Relaxed structures: BaTiO3/SrSnO3 on KTaO3(001)

Each layer is strained to the substrate's lattice, and an alloy is one ordered cell. In a superlattice, the layers' middles were held while the interfaces relaxed.

Bulk SrSnO3, strained in its (001) plane, started from a⁻a⁻c⁻ tilts (SrSnO3), relaxed in r2SCAN:
{"group": "C2/c", "cell": {"a": 9.957, "b": 5.643, "c": 5.643, "beta": 124.16}, "sites": [["O", "4e", 0, 0.2799, 0.25], ["O", "8f", 0.2372, 0.0513, 0.1859], ["Sn", "4d", 0.25, 0.25, 0.5], ["Sr", "4e", 0, 0.2543, 0.75]]}

A superlattice of the two layers (11 Ba, 72 O, 13 Sn, 13 Sr and 11 Ti atoms), relaxed in r2SCAN:
120
Lattice="5.643 0 0 0 5.643 0 0 0 48.5878" pbc="T T T"
O 4.294 1.4 0.003
O 4.253 4.292 0
Ba 2.82 0.022 2.002
O 2.776 2.807 2.023
Ba 5.64 2.85 2.003
O 0.045 5.633 2.005
Ti 0.006 0.104 3.966
O 1.394 1.367 4.01
O 4.252 1.363 3.982
Ti 2.815 2.924 4.02
O 1.43 4.186 4.012
O 4.211 4.182 3.984
Ba 2.823 0.019 6.008
O 2.827 2.811 5.995
Ba 5.641 2.839 6.008
O 5.638 5.632 6.012
Ti 0 0 7.994
O 1.411 1.411 7.994
O 4.232 1.411 7.994
Ti 2.821 2.821 7.994
O 1.411 4.232 7.994
O 4.232 4.232 7.994
O 0 0 9.992
Ba 2.822 0 9.992
Ba 0 2.821 9.992
O 2.821 2.822 9.992
Ti 0 0 11.991
O 1.411 1.411 11.991
O 4.232 1.411 11.991
Ti 2.821 2.821 11.991
O 1.411 4.232 11.991
O 4.232 4.232 11.991
O 0 0 13.989
Ba 2.821 0 13.989
Ba 0 2.822 13.989
O 2.822 2.821 13.989
Ti 5.549 0.002 15.988
O 1.464 1.43 15.987
O 4.288 1.392 15.997
Ti 2.723 2.825 15.991
O 1.464 4.216 15.985
O 4.289 4.25 15.995
Ba 2.82 0.005 17.982
Ba 0.002 2.827 17.985
O 2.806 2.826 17.984
O 0.018 5.64 17.992
Ti 0.088 0.012 19.991
O 1.38 1.373 20.027
O 4.189 1.432 19.951
Ti 2.926 2.833 19.99
O 4.158 4.238 19.972
O 1.369 4.26 20.036
Sr 2.861 0.038 21.885
O 5.488 0.005 21.942
Ba 0.023 2.844 21.942
O 2.89 2.774 21.943
O 1.689 4.492 23.822
O 1.184 1.631 23.969
Sn 2.815 2.812 24.036
Sn 0.021 5.624 24.034
O 4.005 1.166 24.167
O 4.465 3.994 24.227
Sr 2.833 5.522 26.048
O 0.28 0.013 26.087
Sr 5.63 2.685 26.093
O 2.544 2.898 26.086
O 3.996 1.175 27.869
O 4.476 3.989 27.91
Sn 2.829 2.825 28.131
Sn 5.637 5.64 28.131
O 1.177 1.643 28.356
O 1.643 4.463 28.38
Sr 2.796 0.15 30.168
O 3.156 2.751 30.175
Sr 0.028 2.97 30.167
O 5.307 5.59 30.175
O 1.187 1.633 31.95
O 1.635 4.455 31.95
Sn 0 0 32.215
Sn 2.821 2.821 32.215
O 4.008 1.188 32.481
O 4.456 4.01 32.481
O 0.343 0.063 34.262
Sr 5.615 2.669 34.262
O 2.478 2.884 34.262
Sr 2.85 5.491 34.262
O 4.008 1.188 36.043
O 4.456 4.01 36.043
Sn 0 0 36.309
Sn 2.821 2.821 36.309
O 1.187 1.633 36.574
O 1.635 4.455 36.574
Sr 2.793 0.152 38.355
O 3.165 2.759 38.355
Sr 0.028 2.974 38.355
O 5.3 5.58 38.355
O 1.183 1.635 40.145
O 1.638 4.456 40.144
Sn 2.825 2.819 40.396
Sn 5.64 5.64 40.398
O 4.003 1.18 40.661
O 4.462 4.001 40.66
O 0.316 0.05 42.444
O 2.506 2.874 42.442
Sr 5.619 2.67 42.454
Sr 2.844 5.491 42.453
O 3.977 1.14 44.297
O 4.486 3.968 44.302
Sn 2.808 2.804 44.483
Sn 0.012 5.627 44.492
O 1.138 1.667 44.702
O 1.678 4.487 44.708
O 3.058 2.78 46.516
Sr 2.828 0.052 46.586
Sr 5.637 2.878 46.587
O 5.447 5.62 46.56
O 1.392 1.368 48.413
O 1.369 4.262 48.411
Ti 5.615 0.016 48.489
Sn 2.823 2.833 48.543
